Relaxed crystal structures

K2AlIO6 (Fm-3m), relaxed in PBE:
{"group": "Fm-3m", "cell": {"a": 7.781}, "sites": [["K", "8c", 0.25, 0.25, 0.25], ["I", "4a", 0, 0, 0], ["Al", "4b", 0.5, 0.5, 0.5], ["O", "24e", 0.2461, 0, 0]]}

K2InIO6 (R3), relaxed in PBE:
{"group": "R3", "cell": {"a": 5.609, "c": 18.179}, "sites": [["K", "3a", 0, 0, 0.356], ["K", "3a", 0, 0, 0.633], ["I", "3a", 0, 0, 0.1563], ["In", "3a", 0, 0, 0.8311], ["O", "9b", 0.289, 0.0282, 0.2205], ["O", "9b", 0.303, 0.2527, 0.096]]}

KTlO2 (R-3m), relaxed in PBE:
{"group": "R-3m", "cell": {"a": 3.504, "c": 18.515}, "sites": [["Tl", "3a", 0, 0, 0], ["K", "3b", 0, 0, 0.5], ["O", "6c", 0, 0, 0.2678]]}
